Relaxed crystal structures

Cs2CdTe2 (Ibam), relaxed in r2SCAN:
{"group": "Ibam", "cell": {"a": 8.013, "b": 15.505, "c": 7.482}, "sites": [["Cd", "4a", 0, 0, 0.25], ["Te", "8j", 0.1886, 0.103, 0], ["Cs", "8j", 0.1783, 0.3567, 0]]}

Cs2Te (P42/mnm), relaxed in r2SCAN:
{"group": "P4_2/mnm", "cell": {"a": 8.467, "c": 6.145}, "sites": [["Te", "2a", 0, 0, 0], ["Cs", "4f", 0.3149, 0.3149, 0]]}

Cs2Te (P-62m), relaxed in r2SCAN:
{"group": "P-62m", "cell": {"a": 9.842, "c": 5.724}, "sites": [["Te", "2c", "1/3", "2/3", 0], ["Te", "1b", 0, 0, 0.5], ["Cs", "3f", 0.2552, 0, 0], ["Cs", "3g", 0.5836, 0, 0.5]]}

Cs3RbTe2 (Pmc21), relaxed in r2SCAN:
{"group": "Pmc2_1", "cell": {"a": 5.808, "b": 11.311, "c": 9.399}, "sites": [["Te", "2a", 0, 0.8696, 0.253], ["Te", "2b", 0.5, 0.6468, 0.7454], ["Rb", "2a", 0, 0.1764, 0.1441], ["Cs", "2b", 0.5, 0.3248, 0.843], ["Cs", "2a", 0, 0.5785, 0.0223], ["Cs", "2b", 0.5, 0.9374, 0.9698]]}
